Relaxed structures from a DFT study of the reaction O-SiMe3* + ZnEt2 → O-ZnEt* + SiMe3Et (inhibitor's displacement; following O-H* + SiMe3(NMe2) → O-SiMe3* + HNMe2; the grafted Si is bonded to one O of the surface) on hydroxylated α-Al2O3(0001), with 15.3 bridging OH per nm²

They can include metastable forms and reference structures, such as a clean host or a free molecule. Learned potentials proposed many of the starting structures, and made any amorphous part.

A slab (Al49C7H39O84SiZn), relaxed in r2SCAN+rVV10 with the first 35 atoms held:
181
Lattice="12.5758 0 0 -6.2879 10.891 0 0 0 25" pbc="T T F"
Al 0.001 0 6
Al 8.085 1.556 6
Al 3.594 3.112 6
Al -0.897 4.668 6
Al 7.187 6.224 6
Al 2.696 7.78 6
Al -1.796 9.335 6
O 11.002 0.59 6.137
O 1.299 1.069 6.137
O 3.871 1.453 6.137
O 6.511 2.146 6.137
O 9.383 2.625 6.137
O -0.621 3.009 6.137
O 2.019 3.702 6.137
O 4.892 4.181 6.137
O 7.464 4.565 6.137
O -2.472 5.258 6.137
O 0.401 5.737 6.137
O 2.972 6.121 6.137
O 5.612 6.814 6.137
O -4.091 7.293 6.137
O -1.519 7.677 6.137
O 1.121 8.369 6.137
O 3.994 8.848 6.137
O 6.565 9.233 6.137
O -3.37 9.925 6.137
O -0.498 10.404 6.137
O 2.074 10.788 6.137
Al 5.39 1.038 7.002
Al 0.899 2.594 7.002
Al 8.984 4.149 7.002
Al 4.492 5.705 7.002
Al 0.001 7.261 7.002
Al -4.49 8.817 7.002
Al 3.594 10.373 7.002
Al 2.696 0.518 7.28
Al 10.781 2.074 7.279
Al 6.288 3.632 7.279
Al 1.797 5.188 7.282
Al -2.694 6.743 7.281
Al 5.391 8.298 7.283
Al 0.898 9.855 7.281
O 4.276 0.067 8.278
O 6.79 0.565 8.277
O 9.601 0.933 8.276
O -0.213 1.619 8.279
O 2.298 2.115 8.274
O 5.108 2.491 8.278
O 7.869 3.178 8.279
O 10.381 3.67 8.274
O 0.615 4.047 8.28
O 3.373 4.738 8.284
O 5.89 5.225 8.273
O 8.699 5.599 8.28
O -1.111 6.286 8.282
O 1.399 6.784 8.287
O 4.199 7.152 8.289
O 6.973 7.844 8.277
O -3.088 8.337 8.278
O -0.281 8.711 8.282
O 2.475 9.401 8.282
O 4.993 9.892 8.275
O -4.771 10.266 8.277
Al 8.09 1.557 9.144
Al 3.593 3.111 9.147
Al -0.898 4.664 9.146
Al 7.184 6.221 9.148
Al 2.689 7.787 9.167
Al -1.793 9.338 9.156
Al -6.282 10.885 9.151
Al 5.391 1.044 9.613
Al 0.898 2.585 9.609
Al 8.982 4.149 9.605
Al 4.479 5.712 9.616
Al 0 7.262 9.615
Al -4.485 8.814 9.613
Al 3.595 10.37 9.608
O 8.36 0.128 10.447
O 5.806 6.701 10.448
O 11.193 0.47 10.46
O 1.12 0.959 10.465
O 3.875 1.68 10.462
O 6.701 2.048 10.477
O 9.199 2.522 10.464
O -0.629 3.224 10.45
O 2.206 3.581 10.457
O 4.7 4.079 10.452
O 7.468 4.781 10.467
O -2.287 5.14 10.465
O 0.218 5.64 10.489
O 2.939 6.343 10.503
O 8.306 7.183 10.468
O -1.516 7.888 10.469
O 1.298 8.252 10.497
O 3.804 8.738 10.455
O 6.57 9.452 10.458
O -3.178 9.805 10.467
O -0.682 10.307 10.456
Al 2.709 0.512 11.389
Al 10.789 2.053 11.388
Al 6.272 3.642 11.375
Al 1.797 5.157 11.391
Al -2.687 6.737 11.391
Al 5.395 8.295 11.373
Al 0.903 9.886 11.387
Al 12.565 0.01 11.725
Al 8.086 1.568 11.709
Al 3.578 3.127 11.717
Al -0.932 4.647 11.71
Al 7.173 6.245 11.719
Al -1.795 9.348 11.731
Al 2.673 7.796 11.757
O 9.618 1.088 12.542
O 0.629 4.218 12.519
O 4.243 7.313 12.512
O 6.938 0.496 12.599
O -0.411 1.536 12.618
O 2.455 2.003 12.615
H 0.35 2.138 12.638
O 5.122 2.686 12.58
O 7.716 3.118 12.649
O 10.519 3.534 12.597
H 8.469 3.742 12.589
O 3.166 4.663 12.602
O 6.031 5.117 12.563
H 3.906 5.293 12.613
O 8.711 5.763 12.575
O -1.329 6.156 12.643
H -0.502 6.649 12.628
O 6.769 7.761 12.623
O -2.909 8.209 12.616
O -0.249 9.025 12.603
O 2.297 9.35 12.604
O 5.143 9.773 12.597
H 3.056 9.958 12.622
O -4.757 10.427 12.564
O -2.216 10.878 12.611
H 4.837 0.583 12.666
H 7.513 8.386 12.654
O 1.553 6.761 12.849
H 0.155 8.2 12.877
H 7.207 0.102 13.433
H 2.851 1.711 13.44
H 0.835 4.315 13.447
H 4.448 7.459 13.434
H 5.49 9.489 13.445
H 9.738 1.31 13.468
H 5.237 3.006 13.481
H -1.731 3.259 13.457
H 6.256 4.869 13.465
H 8.851 6.048 13.479
H -2.528 7.975 13.466
H -4.584 10.66 13.476
Si 1.623 6.71 14.518
Zn 7.505 2.903 14.783
H 2.436 10.703 14.807
H 2.01 4.244 14.948
H 5.087 4.2 14.968
H -0.708 7.475 14.988
H 3.52 8.289 14.962
H 0.405 8.847 15.04
H 6.755 6.092 15.069
H 4.067 6.584 15.097
H 9.964 2.019 15.151
H 0.286 4.668 15.199
C 1.32 5.019 15.289
C 3.242 7.279 15.275
C 0.297 7.79 15.281
C 6.035 4.05 15.502
C 8.972 1.854 15.599
C 8.721 0.347 15.762
C 6.597 5.423 15.923
H 7.752 0.152 16.231
H 5.747 3.504 16.409
H 1.493 5.147 16.362
H 7.562 5.325 16.431
H 3.095 7.317 16.359
H 0.368 7.677 16.366
H 3.191 10.753 16.388
H 9.072 2.294 16.6
H 5.933 5.955 16.612

A slab (Al49C7H39O84SiZn), relaxed in r2SCAN+rVV10 with the first 35 atoms held:
181
Lattice="12.5758 0 0 -6.2879 10.891 0 0 0 25" pbc="T T F"
Al 0.001 0 6
Al 8.085 1.556 6
Al 3.594 3.112 6
Al -0.897 4.668 6
Al 7.187 6.224 6
Al 2.696 7.78 6
Al -1.796 9.335 6
O 11.002 0.59 6.137
O 1.299 1.069 6.137
O 3.871 1.453 6.137
O 6.511 2.146 6.137
O 9.383 2.625 6.137
O -0.621 3.009 6.137
O 2.019 3.702 6.137
O 4.892 4.181 6.137
O 7.464 4.565 6.137
O -2.472 5.258 6.137
O 0.401 5.737 6.137
O 2.972 6.121 6.137
O 5.612 6.814 6.137
O -4.091 7.293 6.137
O -1.519 7.677 6.137
O 1.121 8.369 6.137
O 3.994 8.848 6.137
O 6.565 9.233 6.137
O -3.37 9.925 6.137
O -0.498 10.404 6.137
O 2.074 10.788 6.137
Al 5.39 1.038 7.002
Al 0.899 2.594 7.002
Al 8.984 4.149 7.002
Al 4.492 5.705 7.002
Al 0.001 7.261 7.002
Al -4.49 8.817 7.002
Al 3.594 10.373 7.002
Al 2.698 0.518 7.279
Al 10.779 2.074 7.278
Al 6.289 3.631 7.28
Al 1.797 5.189 7.283
Al -2.694 6.743 7.281
Al 5.39 8.297 7.283
Al 0.898 9.855 7.282
O 4.275 0.066 8.277
O 6.79 0.561 8.273
O 9.602 0.932 8.278
O -0.215 1.62 8.279
O 2.297 2.115 8.275
O 5.105 2.49 8.275
O 7.869 3.179 8.276
O 10.384 3.67 8.273
O 0.614 4.047 8.282
O 3.373 4.738 8.287
O 5.889 5.226 8.273
O 8.7 5.6 8.277
O -1.11 6.287 8.282
O 1.4 6.783 8.289
O 4.2 7.153 8.291
O 6.972 7.844 8.278
O -3.088 8.337 8.277
O -0.281 8.71 8.283
O 2.476 9.4 8.284
O 4.993 9.895 8.278
O -4.772 10.268 8.277
Al 8.085 1.556 9.149
Al 3.597 3.11 9.148
Al -0.901 4.666 9.145
Al 7.184 6.22 9.148
Al -6.282 10.887 9.143
Al 2.69 7.787 9.169
Al -1.792 9.337 9.156
Al 5.39 1.04 9.611
Al 0.902 2.589 9.605
Al 8.978 4.151 9.606
Al 4.481 5.708 9.618
Al 0.002 7.263 9.617
Al -4.483 8.812 9.61
Al 3.591 10.374 9.611
O 9.196 2.519 10.449
O 8.363 0.129 10.452
O 11.196 0.475 10.477
O 1.114 0.962 10.468
O 3.87 1.679 10.458
O 6.698 2.041 10.458
O -0.623 3.217 10.459
O 2.205 3.584 10.459
O 4.707 4.077 10.46
O 7.464 4.79 10.46
O -2.283 5.141 10.457
O 0.221 5.639 10.494
O 2.944 6.347 10.507
O 5.801 6.699 10.455
O 8.304 7.184 10.464
O -1.517 7.885 10.47
O 1.301 8.251 10.501
O 3.807 8.744 10.461
O 6.565 9.452 10.452
O -3.178 9.804 10.462
O -0.684 10.301 10.453
Al 2.713 0.508 11.388
Al 10.763 2.064 11.37
Al 6.292 3.631 11.386
Al 1.802 5.162 11.395
Al -2.691 6.734 11.39
Al 5.394 8.295 11.372
Al 0.904 9.888 11.392
Al 8.071 1.585 11.724
Al 3.58 3.126 11.716
Al -0.928 4.647 11.711
Al 7.168 6.243 11.718
Al -1.793 9.344 11.732
Al 6.289 10.885 11.707
Al 2.677 7.802 11.761
O 0.631 4.22 12.535
O 4.248 7.325 12.522
O -4.751 10.429 12.549
O 6.927 0.482 12.576
H 4.84 0.584 12.649
O 9.621 1.096 12.552
O 2.439 2.008 12.6
H 0.401 2.139 12.592
O 5.116 2.665 12.562
O 7.671 3.111 12.618
O 10.517 3.529 12.563
H 8.414 3.738 12.629
O 3.174 4.662 12.594
O 6.039 5.118 12.605
H 3.922 5.283 12.621
O 8.708 5.765 12.568
O -1.339 6.148 12.645
H -0.52 6.654 12.646
O 6.774 7.771 12.612
O -2.916 8.211 12.609
H 7.529 8.383 12.632
O -0.25 9.016 12.609
O 2.294 9.351 12.612
O 5.163 9.789 12.628
H 3.04 9.972 12.644
O -2.214 10.878 12.606
O -0.373 1.543 12.654
O 1.566 6.757 12.854
H 0.16 8.19 12.872
H 7.163 0.13 13.437
H 2.785 1.719 13.448
H 6.422 4.833 13.438
H 4.446 7.492 13.442
H 5.567 9.456 13.435
H 9.74 1.379 13.465
H 5.291 2.879 13.478
H -1.869 3.293 13.476
H 0.828 4.355 13.462
H 8.865 6.028 13.475
H -2.565 7.991 13.476
H -4.616 10.662 13.469
Si 1.645 6.702 14.523
Zn -0.639 1.384 14.813
H 9.397 2.41 14.849
H 2.309 4.288 14.859
H 3.379 8.477 14.885
H 6.99 9.246 14.873
H -0.765 7.185 14.95
H 1.855 0.619 15.123
H 0.184 8.673 15.078
H 4.073 6.853 15.188
H -1.752 4.464 15.253
H 0.582 4.518 15.264
C 1.575 4.977 15.281
C 3.18 7.478 15.279
C 0.189 7.602 15.284
C 10.302 2.333 15.467
C 0.891 0.425 15.614
C -5.585 9.804 15.816
C -1.98 3.733 16.037
H 9.999 1.683 16.297
H 1.811 5.106 16.342
H 6.045 9.581 16.316
H 0.243 7.461 16.368
H 2.989 7.585 16.351
H -4.789 9.363 16.427
H 1.009 0.889 16.602
H 9.748 4.134 16.602
H -1.122 3.721 16.715

A slab (Al49C7H39O84SiZn), relaxed in r2SCAN+rVV10 with the first 35 atoms held:
181
Lattice="12.5758 0 0 -6.2879 10.891 0 0 0 25" pbc="T T F"
Al 0.001 0 6
Al 8.085 1.556 6
Al 3.594 3.112 6
Al -0.897 4.668 6
Al 7.187 6.224 6
Al 2.696 7.78 6
Al -1.796 9.335 6
O 11.002 0.59 6.137
O 1.299 1.069 6.137
O 3.871 1.453 6.137
O 6.511 2.146 6.137
O 9.383 2.625 6.137
O -0.621 3.009 6.137
O 2.019 3.702 6.137
O 4.892 4.181 6.137
O 7.464 4.565 6.137
O -2.472 5.258 6.137
O 0.401 5.737 6.137
O 2.972 6.121 6.137
O 5.612 6.814 6.137
O -4.091 7.293 6.137
O -1.519 7.677 6.137
O 1.121 8.369 6.137
O 3.994 8.848 6.137
O 6.565 9.233 6.137
O -3.37 9.925 6.137
O -0.498 10.404 6.137
O 2.074 10.788 6.137
Al 5.39 1.038 7.002
Al 0.899 2.594 7.002
Al 8.984 4.149 7.002
Al 4.492 5.705 7.002
Al 0.001 7.261 7.002
Al -4.49 8.817 7.002
Al 3.594 10.373 7.002
Al 2.698 0.519 7.279
Al 10.779 2.074 7.278
Al 6.289 3.631 7.28
Al 1.798 5.189 7.283
Al -2.694 6.743 7.281
Al 5.39 8.297 7.283
Al 0.898 9.855 7.282
O 4.276 0.067 8.276
O 6.79 0.562 8.273
O 9.602 0.932 8.279
O -0.215 1.619 8.279
O 2.297 2.115 8.275
O 5.106 2.491 8.276
O 7.87 3.178 8.277
O 10.384 3.67 8.274
O 0.614 4.046 8.282
O 3.373 4.738 8.287
O 5.888 5.226 8.274
O 8.7 5.6 8.277
O -1.11 6.287 8.281
O 1.4 6.784 8.289
O 4.2 7.153 8.292
O 6.972 7.844 8.277
O -3.088 8.337 8.276
O -0.28 8.71 8.283
O 2.476 9.401 8.284
O 4.992 9.895 8.278
O -4.772 10.267 8.276
Al -0.9 4.666 9.144
Al 7.185 6.22 9.147
Al -6.282 10.887 9.141
Al 8.085 1.556 9.15
Al 3.596 3.109 9.15
Al 2.69 7.787 9.17
Al -1.791 9.338 9.155
Al 5.391 1.041 9.612
Al 0.901 2.588 9.605
Al 8.978 4.15 9.606
Al 4.481 5.708 9.618
Al 0.002 7.264 9.616
Al -4.482 8.812 9.608
Al 3.591 10.374 9.612
O 6.564 9.45 10.449
O 8.364 0.129 10.455
O 11.196 0.474 10.479
O 1.115 0.961 10.464
O 3.87 1.679 10.459
O 6.698 2.042 10.459
O 9.198 2.52 10.453
O -0.625 3.215 10.457
O 2.207 3.583 10.458
O 4.705 4.079 10.464
O 7.464 4.79 10.46
O -2.283 5.14 10.459
O 0.22 5.639 10.49
O 2.943 6.345 10.507
O 5.801 6.699 10.453
O 8.304 7.184 10.464
O -1.517 7.885 10.468
O 1.302 8.252 10.502
O 3.806 8.745 10.462
O -3.178 9.804 10.461
O -0.683 10.301 10.452
Al 2.714 0.508 11.387
Al 10.765 2.063 11.374
Al 6.291 3.632 11.387
Al 1.801 5.159 11.392
Al -2.69 6.735 11.389
Al 5.393 8.294 11.369
Al 0.905 9.888 11.395
Al 8.072 1.587 11.727
Al 3.578 3.127 11.721
Al -0.928 4.649 11.709
Al 7.168 6.243 11.717
Al -1.794 9.346 11.73
Al 6.292 10.881 11.702
Al 2.675 7.8 11.763
O 0.631 4.213 12.519
O 4.249 7.325 12.517
O -4.748 10.424 12.543
O 6.928 0.482 12.577
H 4.84 0.584 12.648
O 9.621 1.099 12.555
O 2.436 2.006 12.601
H 0.409 2.135 12.592
O 5.115 2.667 12.564
O 7.67 3.112 12.619
O 10.525 3.529 12.572
H 8.414 3.738 12.634
O 3.164 4.66 12.608
O 6.041 5.119 12.608
H 3.912 5.28 12.633
O 8.709 5.767 12.569
O -1.333 6.151 12.646
H -0.513 6.654 12.637
O 6.775 7.772 12.609
O -2.916 8.211 12.607
H 7.531 8.384 12.627
O -0.251 9.017 12.604
O 2.294 9.346 12.62
O 5.17 9.789 12.634
O -2.214 10.879 12.605
O -0.365 1.538 12.653
H 3.041 9.966 12.655
O 1.56 6.754 12.853
H 0.156 8.194 12.878
H 7.16 0.138 13.441
H 2.781 1.713 13.449
H 0.825 4.346 13.446
H 6.43 4.829 13.436
H 4.455 7.474 13.437
H 5.59 9.436 13.426
H 9.737 1.355 13.475
H 5.293 2.878 13.48
H -1.829 3.29 13.477
H 8.862 6.04 13.473
H -2.564 7.991 13.473
H -4.625 10.663 13.465
Si 1.63 6.693 14.521
Zn -0.591 1.238 14.786
H 9.692 2.703 14.931
H 1.975 4.211 14.94
H 7.092 9.148 14.893
H -0.69 7.49 14.996
H 3.527 8.259 14.986
H 0.444 8.842 15.048
H 1.948 0.53 15.107
H 4.084 6.558 15.088
H 0.26 4.668 15.194
C 1.301 4.999 15.285
C 3.255 7.243 15.284
C 0.319 7.787 15.289
C 10.267 1.956 15.495
C 0.978 0.341 15.59
H 9.587 1.093 15.573
C -5.486 9.723 15.824
H 6.144 9.504 16.328
H 1.476 5.118 16.359
H 3.111 7.261 16.368
H 0.389 7.671 16.375
H -4.689 9.299 16.447
H 1.083 0.83 16.567
C 10.516 2.506 16.909
H -1.423 3.395 16.888
H 9.589 2.786 17.419
H 11.024 1.772 17.54

A slab (Al49C7H39O84SiZn), relaxed in r2SCAN+rVV10 with the first 35 atoms held:
181
Lattice="12.5758 0 0 -6.2879 10.891 0 0 0 25" pbc="T T F"
Al 0.001 0 6
Al 8.085 1.556 6
Al 3.594 3.112 6
Al -0.897 4.668 6
Al 7.187 6.224 6
Al 2.696 7.78 6
Al -1.796 9.335 6
O 11.002 0.59 6.137
O 1.299 1.069 6.137
O 3.871 1.453 6.137
O 6.511 2.146 6.137
O 9.383 2.625 6.137
O -0.621 3.009 6.137
O 2.019 3.702 6.137
O 4.892 4.181 6.137
O 7.464 4.565 6.137
O -2.472 5.258 6.137
O 0.401 5.737 6.137
O 2.972 6.121 6.137
O 5.612 6.814 6.137
O -4.091 7.293 6.137
O -1.519 7.677 6.137
O 1.121 8.369 6.137
O 3.994 8.848 6.137
O 6.565 9.233 6.137
O -3.37 9.925 6.137
O -0.498 10.404 6.137
O 2.074 10.788 6.137
Al 5.39 1.038 7.002
Al 0.899 2.594 7.002
Al 8.984 4.149 7.002
Al 4.492 5.705 7.002
Al 0.001 7.261 7.002
Al -4.49 8.817 7.002
Al 3.594 10.373 7.002
Al 2.695 0.519 7.279
Al 10.78 2.075 7.28
Al 6.289 3.631 7.28
Al 1.798 5.188 7.283
Al -2.694 6.742 7.281
Al 5.39 8.298 7.283
Al 0.899 9.854 7.28
O 4.276 0.065 8.276
O 6.79 0.56 8.276
O 9.598 0.933 8.278
O -0.216 1.622 8.278
O 2.298 2.115 8.275
O 5.107 2.488 8.277
O 7.869 3.177 8.28
O 10.382 3.672 8.276
O 0.616 4.048 8.28
O 3.375 4.737 8.285
O 5.89 5.225 8.273
O 8.7 5.601 8.278
O -1.111 6.287 8.284
O 1.401 6.784 8.286
O 4.202 7.153 8.29
O 6.971 7.845 8.277
O -3.091 8.338 8.275
O -0.28 8.711 8.28
O 2.475 9.401 8.283
O 4.991 9.894 8.277
O -4.775 10.268 8.276
Al 0.001 0.001 9.149
Al 3.595 3.111 9.148
Al 7.185 6.22 9.148
Al -1.793 9.334 9.143
Al 8.088 1.555 9.151
Al -0.896 4.664 9.15
Al 2.692 7.784 9.166
Al 5.391 1.038 9.607
Al 0.899 2.597 9.611
Al 8.982 4.15 9.61
Al 4.483 5.706 9.618
Al 0.001 7.259 9.616
Al -4.494 8.817 9.607
Al 3.591 10.372 9.612
O 8.362 0.12 10.464
O 11.186 0.479 10.467
O 1.11 0.964 10.46
O 3.872 1.673 10.457
O 6.699 2.032 10.466
O 9.199 2.521 10.465
O -0.625 3.236 10.454
O 2.21 3.585 10.463
O 4.712 4.073 10.46
O 7.465 4.787 10.462
O -2.285 5.148 10.466
O 0.227 5.644 10.491
O 2.95 6.339 10.501
O 5.804 6.699 10.452
O 8.299 7.189 10.461
O -1.524 7.899 10.458
O 1.304 8.247 10.491
O 3.8 8.742 10.463
O 6.564 9.457 10.455
O -3.186 9.815 10.458
O -0.681 10.3 10.456
Al 2.692 0.517 11.377
Al 10.784 2.077 11.383
Al 6.295 3.628 11.385
Al 1.809 5.168 11.42
Al -2.7 6.744 11.382
Al 5.395 8.3 11.369
Al 0.904 9.853 11.384
Al 12.552 0.019 11.723
Al 8.066 1.576 11.723
Al 3.587 3.117 11.712
Al -0.919 4.695 11.718
Al 7.163 6.243 11.719
Al -1.819 9.36 11.705
Al 2.676 7.783 11.758
O 0.627 4.215 12.533
O 4.258 7.316 12.508
O -0.279 8.882 12.545
O 6.944 0.44 12.612
H 4.823 0.612 12.634
O 9.61 1.104 12.568
O -0.418 1.547 12.623
O 2.437 2.002 12.59
H 0.344 2.151 12.627
O 5.124 2.644 12.562
O 7.665 3.097 12.627
O -2.036 3.562 12.611
O 3.189 4.632 12.617
O 6.04 5.11 12.605
H 3.931 5.26 12.632
O 8.707 5.77 12.564
O -1.322 6.22 12.625
H -0.6 6.869 12.61
O 6.77 7.768 12.619
O -2.947 8.234 12.599
H 7.527 8.378 12.641
O 2.279 9.323 12.635
O 5.14 9.779 12.605
H 3.038 9.932 12.65
O -4.766 10.437 12.556
O -2.213 10.882 12.615
H 8.416 3.714 12.652
O 1.632 6.69 12.826
H 7.344 0.152 13.436
H 2.766 1.679 13.433
H -1.64 3.268 13.435
H 6.41 4.826 13.445
H 4.477 7.455 13.427
H -2.583 7.965 13.445
H 5.521 9.478 13.433
H 9.776 1.361 13.474
H 5.294 2.918 13.464
H 0.812 4.355 13.459
H 8.87 6.024 13.472
H -0.16 9.161 13.452
H -4.597 10.637 13.477
Si 1.649 6.71 14.473
H -3.013 10.216 14.847
H 2.079 4.265 14.872
H 4.737 4.391 14.895
H -0.692 7.55 14.86
H 3.482 8.357 14.922
H 1.492 1.193 15.105
H 4.087 6.686 15.141
H 0.509 8.834 15.185
H 0.375 4.646 15.266
C 1.404 5.02 15.287
C 3.229 7.352 15.268
C 0.302 7.762 15.259
H 5.992 3.277 15.436
Zn 3.655 2.327 15.732
C 5.016 3.705 15.704
H -4.389 9.71 15.837
C -3.552 10.416 15.777
C 2.263 0.984 15.859
H 1.658 5.145 16.344
H 3.047 7.42 16.345
H 0.282 7.527 16.328
H -2.873 10.17 16.597
H 1.76 1.158 16.819
C 5.134 4.482 17.022
H 5.865 5.294 16.955
H 4.182 4.937 17.305
H 5.442 3.839 17.849

A slab (Al49C2H25O84Zn), relaxed in r2SCAN+rVV10 with the first 35 atoms held:
161
Lattice="12.5758 0 0 -6.2879 10.891 0 0 0 25" pbc="T T F"
Al 0.001 0 6
Al 8.085 1.556 6
Al 3.594 3.112 6
Al -0.897 4.668 6
Al 7.187 6.224 6
Al 2.696 7.78 6
Al -1.796 9.335 6
O 11.002 0.59 6.137
O 1.299 1.069 6.137
O 3.871 1.453 6.137
O 6.511 2.146 6.137
O 9.383 2.625 6.137
O -0.621 3.009 6.137
O 2.019 3.702 6.137
O 4.892 4.181 6.137
O 7.464 4.565 6.137
O -2.472 5.258 6.137
O 0.401 5.737 6.137
O 2.972 6.121 6.137
O 5.612 6.814 6.137
O -4.091 7.293 6.137
O -1.519 7.677 6.137
O 1.121 8.369 6.137
O 3.994 8.848 6.137
O 6.565 9.233 6.137
O -3.37 9.925 6.137
O -0.498 10.404 6.137
O 2.074 10.788 6.137
Al 5.39 1.038 7.002
Al 0.899 2.594 7.002
Al 8.984 4.149 7.002
Al 4.492 5.705 7.002
Al 0.001 7.261 7.002
Al -4.49 8.817 7.002
Al 3.594 10.373 7.002
Al 2.694 0.521 7.281
Al 10.781 2.075 7.282
Al 6.288 3.631 7.281
Al 1.797 5.186 7.283
Al -2.694 6.741 7.28
Al 5.391 8.298 7.281
Al 0.899 9.854 7.279
O 4.277 0.065 8.281
O 6.79 0.558 8.281
O 9.599 0.932 8.279
O -0.216 1.622 8.281
O 2.297 2.116 8.279
O 5.106 2.488 8.28
O 7.868 3.176 8.281
O 10.382 3.671 8.278
O 0.613 4.044 8.278
O 3.377 4.733 8.278
O 5.89 5.226 8.276
O 8.698 5.6 8.278
O -1.116 6.291 8.281
O 1.397 6.785 8.278
O 4.208 7.157 8.278
O 6.972 7.845 8.28
O -3.09 8.336 8.28
O -0.285 8.713 8.276
O 2.48 9.402 8.278
O 4.994 9.894 8.28
O -4.773 10.267 8.279
Al 8.088 1.554 9.149
Al 2.697 7.779 9.146
Al -1.793 9.334 9.141
Al 0.004 0.002 9.153
Al 3.589 3.114 9.156
Al -0.895 4.668 9.152
Al 7.185 6.22 9.151
Al 5.385 1.044 9.61
Al 0.9 2.601 9.619
Al 8.979 4.148 9.61
Al 4.486 5.703 9.614
Al 0.004 7.255 9.611
Al -4.496 8.815 9.61
Al 3.598 10.368 9.61
O 8.37 0.119 10.467
O 11.186 0.474 10.47
O 1.111 0.962 10.465
O 3.866 1.675 10.463
O 6.697 2.028 10.472
O 9.199 2.517 10.466
O -0.625 3.226 10.469
O 2.197 3.597 10.477
O 4.708 4.073 10.463
O 7.462 4.786 10.465
O -2.295 5.14 10.466
O 0.202 5.625 10.463
O 2.962 6.338 10.454
O 5.801 6.699 10.462
O 8.302 7.187 10.466
O -1.508 7.901 10.479
O 1.295 8.281 10.456
O 3.803 8.739 10.468
O 6.564 9.454 10.464
O -3.186 9.812 10.462
O -0.681 10.302 10.472
Al 2.69 0.521 11.387
Al 10.782 2.064 11.39
Al 6.286 3.628 11.39
Al -2.698 6.733 11.387
Al 5.394 8.294 11.389
Al 0.914 9.864 11.359
Al 1.782 5.21 11.458
Al 12.553 0.015 11.727
Al 8.072 1.585 11.72
Al 3.564 3.14 11.722
Al -0.926 4.665 11.717
Al 7.163 6.24 11.723
Al 2.682 7.744 11.704
Al -1.833 9.349 11.698
H -0.522 6.746 12.516
O 4.237 7.311 12.54
O 6.972 0.434 12.626
H 4.79 0.641 12.628
O 9.604 1.092 12.575
O -0.423 1.536 12.63
O 2.441 1.995 12.6
O 5.11 2.643 12.564
O 7.662 3.097 12.629
O 10.523 3.544 12.612
O 0.602 4.223 12.602
O 3.166 4.639 12.632
O 6.044 5.106 12.613
O 8.707 5.769 12.575
O -1.318 6.201 12.616
O 1.54 6.691 12.591
O 6.77 7.764 12.626
O -2.934 8.22 12.61
H 7.524 8.377 12.649
O 5.134 9.775 12.61
O -4.767 10.428 12.565
O -2.214 10.873 12.622
H 0.328 2.154 12.665
H 8.412 3.715 12.658
H 3.886 5.285 12.69
O -0.296 8.965 12.679
O 2.265 9.27 12.651
H 3.038 9.861 12.72
H 7.43 0.168 13.429
H -1.643 3.273 13.438
H 6.443 4.819 13.438
H -2.529 7.954 13.44
H 5.516 9.479 13.44
H -0.363 9.628 13.376
H 9.774 1.383 13.471
H 2.799 1.74 13.452
H 5.266 2.912 13.469
H 0.786 4.595 13.468
H 8.857 6.053 13.477
H 4.403 7.452 13.47
H -4.595 10.673 13.474
Zn 1.018 7.691 14.025
H -1.508 9.052 15.244
H -1.534 7.351 15.698
C 0.46 8.244 15.789
C -1.067 8.315 15.924
H 0.899 9.223 16.016
H 0.863 7.561 16.542
H -1.382 8.597 16.934
